Relaxed surfaces of BaTi3Bi5 (P6/mmm)

Miller indices refer to the conventional cell with roughly a = 5.8 Å, c = 8.5 Å. A slab's termination, or an adsorbate's site, needn't be the most stable one. Unless it was free, the lattice is the bulk crystal's, which may come from another functional.

A (0001) slab (4 Ba, 20 Bi and 12 Ti atoms), relaxed in r2SCAN+rVV10:
36
Lattice="5.8045 0 0 0 10.0538 0 0 0 33.3692" pbc="T T F"
Ba 0 0 8.978
Bi 2.902 1.746 9.892
Bi 0 3.413 9.856
Bi 0 6.64 9.856
Bi 2.902 8.308 9.892
Ti 2.902 0 12.287
Ti 1.447 2.512 12.277
Ti 4.358 2.512 12.277
Ti 0 5.027 12.265
Bi 2.902 5.027 12.258
Ti 1.447 7.542 12.277
Ti 4.358 7.542 12.277
Bi 0 0 12.454
Bi 2.902 1.724 14.688
Bi 0 3.398 14.694
Bi 0 6.656 14.694
Bi 2.902 8.329 14.688
Ba 0 0 16.358
Ba 2.902 5.027 17.011
Bi 2.902 1.629 18.675
Bi 0 3.303 18.682
Bi 0 6.751 18.682
Bi 2.902 8.424 18.675
Bi 2.902 5.027 20.915
Bi 0 0 21.111
Ti 2.902 0 21.104
Ti 1.456 2.515 21.092
Ti 4.349 2.515 21.092
Ti 0 5.027 21.082
Ti 1.456 7.539 21.092
Ti 4.349 7.539 21.092
Bi 2.902 1.614 23.514
Bi 0 3.281 23.477
Bi 0 6.773 23.477
Bi 2.902 8.44 23.514
Ba 2.902 5.027 24.392

A (10-11) slab (6 Ba, 30 Bi and 18 Ti atoms), relaxed in r2SCAN+rVV10:
54
Lattice="5.8045 0 0 0 20.2424 0 0 0 28.8891" pbc="T T F"
Bi 0 10.803 8.03
Bi 2.902 0.891 8.074
Bi 0 3.855 8.072
Ti 2.902 3.674 8.207
Bi 2.902 10.116 9.307
Bi 0 0.026 9.542
Ti 1.371 12.519 9.911
Ti 4.433 12.519 9.911
Bi 0 15.057 10.009
Ti 1.448 2.47 10.179
Ti 4.356 2.47 10.179
Ba 0 7.892 10.359
Bi 2.902 5.092 10.599
Ba 2.902 18.235 10.579
Bi 2.902 14.512 11.408
Bi 0 4.157 12.085
Bi 0 11.475 12.145
Ti 2.902 11.504 12.078
Ti 0 1.127 12.327
Bi 2.902 1.223 12.363
Bi 2.902 8.614 12.518
Bi 0 18.47 12.663
Bi 0 7.806 13.967
Bi 2.902 17.605 14.275
Ba 2.902 5.128 14.445
Ti 1.456 10.351 14.367
Ti 4.349 10.351 14.367
Ba 0 15.249 14.445
Ti 1.456 20.147 14.522
Ti 4.349 20.147 14.522
Bi 2.902 12.893 14.614
Bi 0 2.45 14.923
Bi 0 12.028 16.226
Bi 2.902 1.642 16.371
Bi 2.902 9.033 16.526
Ti 0 9.128 16.562
Bi 0 19.024 16.745
Bi 0 6.099 16.804
Ti 2.902 18.994 16.811
Bi 2.902 15.987 17.481
Bi 2.902 5.164 18.291
Ba 2.902 12.263 18.31
Ba 0 2.364 18.53
Ti 1.448 7.786 18.71
Ti 4.356 7.786 18.71
Bi 0 15.441 18.88
Ti 1.371 17.979 18.978
Ti 4.433 17.979 18.978
Bi 0 10.23 19.347
Bi 2.902 0.14 19.582
Ti 2.902 6.582 20.682
Bi 0 6.401 20.817
Bi 2.902 9.364 20.816
Bi 0 19.695 20.859

A (10-11) slab (10 Ba, 50 Bi and 30 Ti atoms), relaxed in r2SCAN+rVV10:
90
Lattice="5.8045 0 0 0 20.2424 0 0 0 37.6152" pbc="T T F"
Bi 0 10.779 7.796
Bi 2.902 0.826 8.244
Bi 0 3.719 8.24
Ti 2.902 3.579 8.358
Bi 2.902 10.125 9.098
Ti 1.366 12.538 9.641
Ti 4.438 12.538 9.641
Bi 0 15.101 9.659
Bi 0 20.218 9.773
Ba 0 7.981 10.209
Ti 1.46 2.406 10.375
Ti 4.345 2.406 10.375
Ba 2.902 18.264 10.637
Bi 2.902 5.056 10.685
Bi 2.902 14.56 11.044
Ti 2.902 11.591 11.834
Bi 0 11.479 11.877
Bi 0 4.089 12.227
Bi 2.902 8.668 12.335
Ti 0 1.096 12.553
Bi 2.902 1.146 12.559
Bi 0 18.427 12.836
Ba 0 14.807 13.387
Bi 0 7.862 13.756
Ti 1.457 10.428 14.127
Ti 4.347 10.428 14.127
Ba 2.902 4.488 14.322
Bi 2.902 17.529 14.327
Bi 2.902 12.915 14.491
Ti 1.458 20.086 14.744
Ti 4.347 20.086 14.744
Bi 0 2.348 15.171
Bi 0 12.121 16.045
Ti 0 9.196 16.319
Bi 2.902 9.186 16.34
Bi 0 6.214 16.549
Bi 2.902 1.494 16.701
Bi 0 18.836 16.942
Ti 2.902 18.85 16.934
Bi 2.902 15.946 17.166
Bi 2.902 5.395 18.003
Ti 1.443 7.904 18.481
Ti 4.361 7.904 18.481
Bi 0 15.118 18.613
Ba 0 2.631 18.808
Ba 2.902 12.752 18.808
Bi 0 10.386 19.002
Ti 1.443 17.601 19.134
Ti 4.361 17.601 19.134
Bi 2.902 20.11 19.613
Bi 2.902 9.558 20.449
Bi 0 6.669 20.673
Ti 2.902 6.654 20.681
Bi 2.902 3.769 20.914
Bi 0 19.291 21.066
Ti 0 16.309 21.296
Bi 2.902 16.319 21.275
Bi 0 13.384 21.57
Bi 0 2.914 22.445
Ti 1.458 5.418 22.872
Ti 4.347 5.418 22.872
Bi 2.902 12.589 23.124
Ba 2.902 0.775 23.293
Bi 2.902 7.976 23.288
Ti 1.457 15.077 23.488
Ti 4.347 15.077 23.488
Bi 0 17.643 23.859
Ba 0 10.698 24.228
Bi 0 7.078 24.779
Bi 2.902 4.116 25.056
Ti 0 4.166 25.062
Bi 2.902 16.836 25.28
Bi 0 1.173 25.388
Bi 0 14.026 25.738
Ti 2.902 13.913 25.782
Bi 2.902 10.944 26.571
Bi 2.902 0.207 26.93
Ba 2.902 7.241 26.978
Ti 1.46 2.857 27.24
Ti 4.345 2.857 27.24
Ba 0 17.523 27.406
Bi 0 5.287 27.842
Bi 0 10.404 27.956
Ti 1.366 12.967 27.974
Ti 4.438 12.967 27.974
Bi 2.902 15.379 28.518
Ti 2.902 1.683 29.257
Bi 0 1.543 29.375
Bi 2.902 4.436 29.371
Bi 0 14.725 29.819

A (10-11) slab (3 Ba, 15 Bi and 9 Ti atoms), relaxed in r2SCAN+rVV10 with the first 12 atoms held:
27
Lattice="5.8045 0 0 2.9023 10.1212 0 0 0 28.6302" pbc="T T F"
Bi 5.805 4.237 12.004
Bi 2.902 1.316 12.263
Ti 5.805 1.316 12.263
Bi 2.902 8.516 12.522
Bi 5.805 7.683 13.976
Ti 1.451 0.067 14.445
Ti 4.353 0.067 14.445
Ba 2.902 5.128 14.445
Bi 5.805 2.572 14.913
Bi 2.902 1.74 16.367
Bi 2.902 8.94 16.626
Ti 5.805 8.94 16.626
Bi 2.902 0.951 7.978
Bi 5.805 3.894 7.955
Ti 2.902 3.727 8.097
Bi 5.805 0.107 9.482
Ti 1.449 2.553 10.079
Ti 4.356 2.553 10.079
Ba 5.805 8.141 10.364
Bi 2.902 5.165 10.484
Bi 5.805 5.896 17.194
Ba 5.805 2.19 18.472
Bi 2.902 5.264 18.608
Ti 4.278 7.8 18.79
Ti 7.331 7.8 18.79
Bi 2.902 0.037 19.501
Bi 2.902 9.397 20.762

A (30-32) slab (7 Ba, 35 Bi and 21 Ti atoms), relaxed in r2SCAN+rVV10 with the first 27 atoms held:
63
Lattice="5.8045 0 0 0 28.2064 0 0 0 29.1825" pbc="T T F"
Bi 0 8.868 12.597
Bi 0 27.672 12.597
Ti 1.451 11.416 12.672
Ti 4.353 11.416 12.672
Bi 2.902 13.963 12.747
Bi 2.902 23.365 12.747
Ba 2.902 6.416 13.455
Bi 0 20.519 13.455
Ti 2.902 20.519 13.455
Ti 1.451 1.416 14.237
Ti 4.353 1.416 14.237
Bi 2.902 17.673 14.162
Bi 2.902 27.075 14.162
Bi 0 3.964 14.312
Bi 0 13.366 14.312
Ti 0 10.52 15.02
Bi 2.902 10.52 15.02
Ba 0 24.623 15.02
Bi 0 7.674 15.728
Bi 0 17.076 15.728
Ti 1.451 19.623 15.803
Ti 4.353 19.623 15.803
Bi 2.902 3.366 15.878
Bi 2.902 22.171 15.878
Bi 0 0.52 16.586
Ti 2.902 0.52 16.586
Ba 2.902 14.624 16.586
Bi 2.902 1.537 7.86
Bi 2.902 5.684 8.818
Bi 0 0.945 9.138
Ba 0 7.743 9.294
Bi 0 19.51 9.47
Ti 1.518 3.4 9.639
Ti 4.286 3.4 9.639
Ba 2.902 27.191 10.546
Bi 2.902 18.941 10.779
Bi 2.902 9.563 11.003
Bi 0 23.912 11.122
Ti 1.377 21.386 11.175
Ti 4.427 21.386 11.175
Bi 0 5.116 11.34
Ti 0 2.273 11.919
Bi 2.902 2.422 11.936
Ba 0 16.926 12.189
Bi 2.902 7.035 17.43
Ti 1.459 9.662 17.371
Ti 4.345 9.662 17.371
Bi 0 12.202 17.506
Bi 0 21.599 17.538
Bi 2.902 25.886 17.455
Ba 0 4.272 17.943
Ti 0 18.819 17.94
Bi 2.902 18.717 18.131
Bi 2.902 2.298 19.047
Bi 0 25.33 19.049
Ti 1.458 27.979 18.956
Ti 4.346 27.979 18.956
Bi 2.902 11.66 19.108
Ti 2.902 8.893 19.526
Bi 0 8.763 19.691
Bi 0 1.755 20.716
Ti 0 27.227 21.103
Bi 2.902 27.14 21.286

A (30-32) slab (11 Ba, 55 Bi and 33 Ti atoms), relaxed in r2SCAN+rVV10 with the first 27 atoms held:
99
Lattice="5.8045 0 0 0 28.2064 0 0 0 35.4447" pbc="T T F"
Bi 0 7.674 15.728
Bi 0 17.076 15.728
Ti 1.451 19.623 15.803
Ti 4.353 19.623 15.803
Bi 2.902 3.366 15.878
Bi 2.902 22.171 15.878
Bi 0 0.52 16.586
Ti 2.902 0.52 16.586
Ba 2.902 14.624 16.586
Bi 2.902 7.076 17.293
Bi 2.902 25.881 17.293
Ti 1.451 9.624 17.369
Ti 4.353 9.624 17.369
Bi 0 12.171 17.444
Bi 0 21.573 17.444
Ba 0 4.624 18.151
Ti 0 18.727 18.151
Bi 2.902 18.727 18.151
Bi 0 15.881 18.859
Bi 0 25.283 18.859
Ti 1.451 27.831 18.934
Ti 4.353 27.831 18.934
Bi 2.902 2.172 19.009
Bi 2.902 11.574 19.009
Bi 0 8.728 19.717
Ti 2.902 8.728 19.717
Ba 2.902 22.831 19.717
Bi 2.902 1.525 7.953
Bi 2.902 5.677 8.967
Bi 0 0.909 9.205
Ba 0 7.702 9.32
Bi 0 19.272 9.447
Ti 1.515 3.369 9.735
Ti 4.289 3.369 9.735
Ba 2.902 27.126 10.621
Bi 0 23.742 10.694
Bi 2.902 9.688 10.816
Bi 2.902 18.767 10.814
Ti 1.366 21.211 11.084
Ti 4.438 21.211 11.084
Bi 0 5.079 11.476
Ti 0 2.21 11.979
Bi 2.902 2.369 12.007
Bi 2.902 23.423 12.148
Ba 0 16.849 12.193
Bi 2.902 13.9 12.549
Bi 0 8.935 12.553
Ti 1.537 11.359 12.697
Ti 4.268 11.359 12.697
Bi 0 27.596 12.651
Ba 2.902 6.709 13.3
Ti 2.902 20.536 13.394
Bi 0 20.504 13.458
Bi 0 13.457 14.02
Bi 2.902 17.704 14.175
Ti 1.464 1.327 14.264
Ti 4.341 1.327 14.264
Bi 2.902 26.96 14.269
Bi 0 3.892 14.422
Ba 0 24.119 14.436
Bi 2.902 10.529 15.039
Ti 0 10.551 14.985
Bi 2.902 5.823 20.397
Bi 0 1.58 20.54
Bi 2.902 15.294 20.473
Ti 1.447 17.893 20.469
Ti 4.357 17.893 20.469
Bi 0 20.437 20.507
Bi 2.902 26.93 21.268
Ti 0 26.99 21.287
Ba 0 12.247 21.397
Bi 0 5.114 22.001
Bi 2.902 19.892 22.044
Ti 1.452 7.74 22.054
Ti 4.352 7.74 22.054
Bi 0 24.122 22.083
Bi 2.902 10.224 22.326
Ba 2.902 2.362 22.651
Bi 0 17.021 22.79
Ti 2.902 17.11 22.802
Bi 2.902 14.19 23.545
Bi 2.902 23.499 23.741
Ti 1.453 26.148 23.656
Ti 4.351 26.148 23.656
Bi 0 0.457 23.792
Bi 0 9.575 23.953
Ti 0 6.818 24.188
Ba 0 20.567 24.163
Bi 2.902 6.679 24.334
Bi 0 13.556 25.095
Ti 1.456 16.231 25.132
Ti 4.348 16.231 25.132
Bi 2.902 18.741 25.338
Bi 2.902 28.1 25.438
Ti 2.902 25.362 25.811
Bi 0 25.237 25.98
Bi 0 18.104 26.985
Ti 0 15.34 27.222
Bi 2.902 15.223 27.396

A (11-22) slab (8 Ba, 40 Bi and 24 Ti atoms), relaxed in r2SCAN+rVV10:
72
Lattice="10.0538 0 0 0 10.5291 0 0 0 35.4036" pbc="T T F"
Bi 3.626 1.634 7.688
Bi 6.753 1.707 7.712
Ti 7.621 4.29 8.227
Bi 0.06 3.431 9.073
Ti 5.011 3.572 9.246
Ba 5.096 9.497 9.625
Bi 2.841 5.409 9.967
Bi 6.538 5.934 10.078
Bi 8.356 0.068 10.24
Ti 2.568 2.577 10.209
Bi 1.624 10.355 10.211
Ti 7.547 2.936 10.471
Ti 0.04 1.917 11.585
Bi 5.026 2.047 11.633
Ba 9.972 7.297 11.733
Ti 2.514 1.091 12.746
Bi 1.785 4.006 12.719
Bi 3.377 8.821 12.709
Ti 7.559 1.251 12.831
Bi 6.779 8.949 12.771
Bi 8.582 3.991 13.047
Ba 5.13 5.402 13.326
Bi 0 0.369 14.028
Ti 5.019 0.386 14.028
Bi 1.63 7.263 15.174
Bi 8.296 7.349 15.234
Ti 2.509 10.077 15.193
Bi 3.26 2.401 15.281
Bi 6.67 2.475 15.348
Ti 7.526 10.203 15.294
Bi 5.012 9.358 16.465
Ti 10.043 9.35 16.475
Ba 10.002 4.26 16.683
Bi 3.397 5.743 17.595
Bi 1.678 0.845 17.728
Bi 6.705 5.813 17.675
Ti 2.496 8.53 17.666
Ti 7.523 8.658 17.738
Bi 8.424 0.915 17.809
Ba 4.976 2.399 18.72
Ti 5.016 7.837 18.929
Bi 10.039 7.829 18.939
Bi 1.643 4.183 20.056
Bi 8.287 4.257 20.123
Ti 2.499 6.984 20.109
Ti 7.536 7.111 20.21
Bi 3.269 9.839 20.169
Bi 6.657 9.925 20.229
Bi 5.027 6.289 21.376
Ti 10.046 6.272 21.376
Ba 0.103 1.256 22.078
Bi 3.555 2.668 22.356
Ti 2.532 5.407 22.573
Bi 1.752 8.239 22.633
Bi 6.811 2.652 22.684
Ti 7.541 5.568 22.657
Bi 8.404 8.366 22.694
Ba 4.945 9.891 23.67
Bi -0.001 4.611 23.77
Ti 5.067 4.741 23.819
Ti 2.52 3.722 24.933
Ti 7.595 4.082 25.194
Bi 3.329 6.591 25.163
Bi 6.651 6.832 25.192
Bi 1.511 0.725 25.325
Bi 7.868 1.249 25.437
Ba 0.069 7.691 25.778
Ti 10.038 3.086 26.158
Bi 5.087 3.228 26.33
Ti 2.594 2.368 27.177
Bi 1.726 4.952 27.692
Bi 8.653 5.025 27.715

A (30-32) slab (7 Ba, 35 Bi and 21 Ti atoms), relaxed in r2SCAN+rVV10 with the first 27 atoms held:
63
Lattice="5.8045 0 0 0 28.2064 0 0 0 29.1825" pbc="T T F"
Bi 0 8.868 12.597
Bi 0 27.672 12.597
Ti 1.451 11.416 12.672
Ti 4.353 11.416 12.672
Bi 2.902 13.963 12.747
Bi 2.902 23.365 12.747
Ba 2.902 6.416 13.455
Bi 0 20.519 13.455
Ti 2.902 20.519 13.455
Ti 1.451 1.416 14.237
Ti 4.353 1.416 14.237
Bi 2.902 17.673 14.162
Bi 2.902 27.075 14.162
Bi 0 3.964 14.312
Bi 0 13.366 14.312
Ti 0 10.52 15.02
Bi 2.902 10.52 15.02
Ba 0 24.623 15.02
Bi 0 7.674 15.728
Bi 0 17.076 15.728
Ti 1.451 19.623 15.803
Ti 4.353 19.623 15.803
Bi 2.902 3.366 15.878
Bi 2.902 22.171 15.878
Bi 0 0.52 16.586
Ti 2.902 0.52 16.586
Ba 2.902 14.624 16.586
Bi 2.902 1.112 7.937
Bi 0 0.577 9.268
Bi 2.902 5.573 9.5
Bi 0 19.541 9.458
Ti 1.529 3.031 9.603
Ti 4.276 3.031 9.603
Ba 2.902 26.716 10.618
Bi 2.902 18.963 10.767
Bi 0 5.168 10.891
Bi 0 23.913 11.059
Bi 2.902 9.4 11.192
Ti 1.381 21.403 11.181
Ti 4.424 21.403 11.181
Ti 0 2.269 11.888
Bi 2.902 2.294 11.933
Ba 0 16.935 12.18
Bi 2.902 25.934 17.318
Bi 2.902 7.037 17.44
Ti 1.452 9.674 17.376
Ti 4.353 9.674 17.376
Bi 0 12.216 17.509
Bi 0 21.503 17.58
Ba 0 4.126 17.936
Ti 0 18.744 17.964
Bi 2.902 18.625 18.184
Bi 0 25.275 19.004
Ti 1.449 27.879 18.958
Ti 4.355 27.879 18.958
Bi 2.902 2.183 19.128
Bi 2.902 11.67 19.123
Ba 2.902 23.006 19.203
Ti 2.902 8.907 19.527
Bi 0 8.79 19.699
Bi 0 1.623 20.747
Ti 0 27.078 21.124
Bi 2.902 26.94 21.314

A (30-32) slab (11 Ba, 55 Bi and 33 Ti atoms), relaxed in r2SCAN+rVV10 with the first 27 atoms held:
99
Lattice="5.8045 0 0 0 28.2064 0 0 0 35.4447" pbc="T T F"
Bi 0 7.674 15.728
Bi 0 17.076 15.728
Ti 1.451 19.623 15.803
Ti 4.353 19.623 15.803
Bi 2.902 3.366 15.878
Bi 2.902 22.171 15.878
Bi 0 0.52 16.586
Ti 2.902 0.52 16.586
Ba 2.902 14.624 16.586
Bi 2.902 7.076 17.293
Bi 2.902 25.881 17.293
Ti 1.451 9.624 17.369
Ti 4.353 9.624 17.369
Bi 0 12.171 17.444
Bi 0 21.573 17.444
Ba 0 4.624 18.151
Ti 0 18.727 18.151
Bi 2.902 18.727 18.151
Bi 0 15.881 18.859
Bi 0 25.283 18.859
Ti 1.451 27.831 18.934
Ti 4.353 27.831 18.934
Bi 2.902 2.172 19.009
Bi 2.902 11.574 19.009
Bi 0 8.728 19.717
Ti 2.902 8.728 19.717
Ba 2.902 22.831 19.717
Bi 2.902 0.796 7.864
Bi 0 0.295 9.241
Bi 2.902 5.269 9.193
Bi 0 19.207 9.446
Ti 1.535 2.743 9.493
Ti 4.27 2.743 9.493
Bi 0 4.932 10.62
Bi 0 23.676 10.71
Ba 2.902 26.674 10.692
Bi 2.902 18.707 10.817
Ti 1.366 21.152 11.078
Ti 4.439 21.152 11.078
Bi 2.902 9.244 11.183
Ti 0 2.068 11.809
Bi 2.902 2.087 11.87
Ba 0 16.774 12.193
Bi 2.902 23.322 12.211
Bi 0 8.747 12.525
Bi 2.902 13.793 12.499
Ti 1.525 11.259 12.725
Ti 4.279 11.259 12.725
Bi 0 27.506 12.75
Ba 2.902 5.838 12.867
Bi 0 20.446 13.448
Ti 2.902 20.495 13.393
Bi 0 13.408 13.983
Bi 0 3.893 14.127
Ti 1.453 1.363 14.242
Ti 4.351 1.363 14.242
Bi 2.902 17.673 14.195
Bi 2.902 26.981 14.274
Ba 0 24.028 14.452
Ti 0 10.538 15.019
Bi 2.902 10.469 15.05
Bi 2.902 15.331 20.322
Bi 2.902 5.826 20.363
Bi 0 1.574 20.535
Ti 1.446 17.891 20.477
Ti 4.358 17.891 20.477
Bi 0 20.434 20.528
Ba 0 12.078 21.279
Bi 2.902 26.927 21.272
Ti 0 26.986 21.295
Bi 0 5.078 21.879
Ti 1.44 7.701 22.064
Ti 4.365 7.701 22.064
Bi 2.902 19.843 22.088
Bi 0 24.11 22.076
Bi 2.902 10.157 22.267
Ba 2.902 2.358 22.679
Bi 0 16.928 22.777
Ti 2.902 17.025 22.802
Bi 2.902 14.148 23.266
Bi 2.902 23.471 23.719
Ti 1.452 26.138 23.651
Ti 4.353 26.138 23.651
Bi 0 0.446 23.807
Bi 0 9.396 24.06
Ti 0 6.644 24.163
Ba 0 20.307 24.219
Bi 2.902 6.425 24.286
Bi 0 13.405 24.842
Ti 1.458 15.98 25.079
Ti 4.346 15.98 25.079
Bi 2.902 18.472 25.434
Ba 2.902 11.457 25.494
Bi 2.902 28.072 25.453
Ti 2.902 25.327 25.795
Bi 0 25.19 25.959
Bi 0 17.773 26.992
Ti 0 14.983 27.144
Bi 2.902 14.804 27.356

A (21-33) slab (7 Ba, 35 Bi and 21 Ti atoms), relaxed in r2SCAN+rVV10 with the first 25 atoms held:
63
Lattice="10.5291 0 0 -1.6 15.2738 0 0 0 28.5328" pbc="T T F"
Bi 4.073 2.633 12.114
Bi 2.473 14.597 12.645
Ti 0.465 6.115 12.663
Ba 5.729 6.115 12.663
Bi 7.386 12.906 12.682
Ti -0.335 13.752 12.663
Bi 7.386 9.597 13.213
Bi 0.465 1.152 13.46
Ti -0.335 8.789 13.46
Bi 2.473 7.98 13.708
Bi 2.473 4.671 14.239
Bi 7.386 2.98 14.275
Ti -0.335 3.825 14.257
Ti -1.135 11.462 14.257
Ba 4.129 11.462 14.257
Bi 5.786 14.945 14.807
Bi 9.394 6.499 15.054
Ti 8.594 14.136 15.054
Bi 0.873 13.327 15.302
Bi 0.873 10.018 15.833
Ba 4.129 1.536 15.851
Ti 9.394 1.536 15.851
Bi 5.786 8.327 15.869
Ti 8.594 9.172 15.851
Bi 5.786 5.018 16.401
Bi 0.245 12.073 7.849
Bi 0.124 8.916 8.254
Ti 2.686 8.1 8.921
Bi 0.16 2.311 9.493
Ti 2.021 10.778 9.606
Bi -1.378 14.335 9.757
Ba 8.026 10.835 9.905
Bi 2.155 5.777 10.305
Bi 4.042 12.673 10.423
Ti 1.216 13.282 10.369
Bi 4.294 9.373 10.791
Bi 8.985 7.532 11.069
Ti 1.28 8.432 11.083
Ti 2.041 0.802 11.158
Ba 7.759 0.709 11.427
Bi 9.018 4.213 11.503
Ti 1.301 3.436 11.85
Bi 0.515 11.084 11.957
Ti 8.651 4.194 16.641
Bi 7.695 11.856 16.574
Bi 0.888 3.367 16.967
Ba 2.122 6.875 17.157
Ti 7.85 6.877 17.436
Ti 6.8 14.508 17.446
Bi 0.747 0.082 17.559
Bi 4.005 10.405 18.145
Bi 3.998 13.694 18.071
Bi 7.664 1.939 18.204
Ti 7.019 9.579 18.214
Bi -0.741 8.708 18.556
Ba 0.308 12.152 18.613
Ti 7.125 4.682 18.842
Ti 6.179 12.196 18.931
Bi 9.806 5.366 19.152
Bi 6.122 7.245 19.731
Bi 7.932 14.124 20.105
Ti 5.594 9.889 20.385
Bi 8.128 10.976 20.759

A (10-12) slab (4 Ba, 20 Bi and 12 Ti atoms), relaxed in r2SCAN+rVV10 with the first 15 atoms held:
36
Lattice="5.8045 0 0 0 13.3509 0 0 0 30.4502" pbc="T T F"
Bi 2.902 8.348 12.31
Bi 0 1.95 12.627
Ti 1.451 10.563 13.571
Ti 4.353 10.563 13.571
Bi 2.902 5.825 14.515
Bi 0 12.777 14.833
Ba 2.902 1.995 15.225
Bi 0 8.67 15.225
Ti 2.902 8.67 15.225
Bi 0 4.563 15.618
Bi 2.902 11.516 15.935
Ti 1.451 6.777 16.879
Ti 4.353 6.777 16.879
Bi 0 2.039 17.823
Bi 2.902 8.992 18.14
Bi 2.902 0.395 7.919
Bi 0 12.548 8.766
Ba 2.902 10.486 9.361
Ti 1.54 1.037 10.375
Ti 4.265 1.037 10.375
Bi 0 9.631 11.202
Bi 2.902 3.356 11.346
Ti 0 12.45 11.885
Bi 2.902 12.595 12.096
Ba 0 5.996 12.377
Ba 0 11.327 18.134
Ti 0 4.92 18.503
Bi 2.902 4.923 18.557
Bi 2.902 0.628 18.987
Bi 0 7.703 19.336
Ti 1.445 2.987 20.153
Ti 4.36 2.987 20.153
Bi 0 5.185 21.513
Ti 2.902 1.276 21.683
Bi 0 1.143 21.831
Bi 2.902 3.931 22.594

A (10-12) slab (6 Ba, 30 Bi and 18 Ti atoms), relaxed in r2SCAN+rVV10 with the first 15 atoms held:
54
Lattice="5.8045 0 0 0 13.3509 0 0 0 37.0653" pbc="T T F"
Bi 0 4.563 15.618
Bi 2.902 11.516 15.935
Ti 1.451 6.777 16.879
Ti 4.353 6.777 16.879
Bi 0 2.039 17.823
Bi 2.902 8.992 18.14
Ti 0 4.885 18.533
Bi 2.902 4.885 18.533
Ba 0 11.56 18.533
Bi 2.902 0.777 18.925
Bi 0 7.73 19.243
Ti 1.451 2.992 20.186
Ti 4.353 2.992 20.186
Bi 2.902 11.605 21.13
Bi 0 5.207 21.448
Bi 2.902 0.386 7.833
Bi 0 12.557 8.727
Ba 2.902 10.519 9.332
Ti 1.541 1.087 10.267
Ti 4.263 1.087 10.267
Bi 0 9.763 11.147
Bi 2.902 3.461 11.205
Ti 0 12.616 11.856
Bi 2.902 12.68 12.041
Bi 0 2.397 12.315
Bi 2.902 8.408 12.259
Ba 0 6.243 12.493
Ti 1.447 10.594 13.516
Ti 4.357 10.594 13.516
Bi 2.902 5.758 14.594
Ba 2.902 1.88 14.659
Bi 0 12.797 14.804
Ti 2.902 8.664 15.153
Bi 0 8.727 15.264
Bi 0 1.082 21.847
Ti 2.902 1.1 21.885
Bi 0 10.328 22.236
Bi 2.902 3.959 22.525
Ba 2.902 7.929 22.464
Ti 1.451 12.546 23.514
Ti 4.354 12.546 23.514
Bi 0 7.675 24.593
Ba 0 3.652 24.689
Bi 2.902 1.357 24.853
Ti 0 10.625 25.126
Bi 2.902 10.658 25.19
Bi 2.902 6.282 25.867
Bi 0 0.082 25.978
Ti 1.452 8.748 26.834
Ti 4.352 8.748 26.834
Bi 0 10.986 28.129
Ti 2.902 7.128 28.484
Bi 0 7.067 28.662
Bi 2.902 9.812 29.248

A (20-21) slab (5 Ba, 25 Bi and 15 Ti atoms), relaxed in r2SCAN+rVV10 with the first 14 atoms held:
45
Lattice="5.8045 0 0 2.9023 18.2742 0 0 0 28.401" pbc="T T F"
Bi 5.805 9.433 11.927
Bi 5.805 0.065 12.733
Ba 2.902 7.063 12.992
Bi 5.805 14.061 13.252
Bi 5.805 4.693 14.057
Ti 1.451 2.149 14.201
Ti 4.353 2.149 14.201
Bi 2.902 11.286 14.201
Ti 5.805 11.286 14.201
Bi 5.805 17.878 14.344
Bi 5.805 8.511 15.149
Ba 2.902 15.509 15.409
Bi 2.902 4.232 15.668
Bi 5.805 13.139 16.474
Bi 2.902 1.297 7.908
Ba 5.805 8.393 8.729
Bi 2.902 5.852 8.968
Bi 5.805 0.881 9.292
Bi 5.805 12.709 9.316
Ti 1.527 3.351 9.402
Ti 4.277 3.351 9.402
Ti 2.902 12.625 9.553
Bi 2.902 9.912 10.183
Bi 5.805 5.519 10.613
Ba 5.805 17.222 10.795
Bi 2.902 14.577 11.546
Ti 5.805 2.799 11.733
Bi 2.902 2.801 11.805
Ti 4.354 11.963 11.765
Ti 7.255 11.963 11.765
Ti 2.902 1.507 16.625
Bi 5.805 1.471 16.573
Ti 4.356 10.595 16.599
Ti 7.254 10.595 16.599
Bi 2.902 7.996 16.947
Ba 5.805 5.372 17.592
Bi 5.805 16.974 17.847
Bi 2.902 12.746 18.147
Ti 2.902 10.047 18.825
Ti 1.375 0.937 18.963
Ti 4.43 0.937 18.963
Bi 5.805 9.976 19.009
Bi 2.902 3.412 19.086
Bi 2.902 16.684 19.251
Bi 5.805 2.996 20.452

A (11-21) slab (4 Ba, 20 Bi and 12 Ti atoms), relaxed in r2SCAN+rVV10 with the first 11 atoms held:
36
Lattice="10.0538 0 0 5.0269 9.2516 0 0 0 26.8231" pbc="T T F"
Bi 5.027 3.26 12.034
Ti 10.054 3.26 12.034
Bi 8.378 5.546 12.789
Bi 11.729 5.546 12.789
Ti 2.513 2.805 13.412
Ti 7.54 2.805 13.412
Ba 5.027 7.431 13.412
Bi 3.351 0.064 14.034
Bi 6.703 0.064 14.034
Ti 5.027 2.35 14.789
Bi 10.054 2.35 14.789
Ti 2.493 4.316 8.121
Bi 3.416 1.742 8.309
Ba 10.136 0.272 8.499
Bi 6.744 1.85 8.563
Bi 10.041 4.149 9.242
Ti 5.027 3.993 9.3
Bi 6.633 6.282 9.411
Bi 13.458 6.43 9.681
Ti 7.541 3.769 10.617
Ti 2.517 3.64 10.655
Ba 9.889 8.394 10.744
Bi 8.243 0.973 11.311
Bi 1.683 0.933 11.42
Bi 6.655 4.635 15.557
Bi 3.316 4.618 15.669
Ba 9.934 6.045 16.037
Ti 7.575 1.905 16.135
Ti 2.507 1.884 16.2
Bi 13.549 8.283 16.894
Bi 6.816 8.462 16.958
Ti 10.093 1.439 17.425
Bi 5.078 1.357 17.5
Bi 11.683 3.647 18.35
Bi 8.482 3.672 18.501
Ti 7.614 1.031 18.593
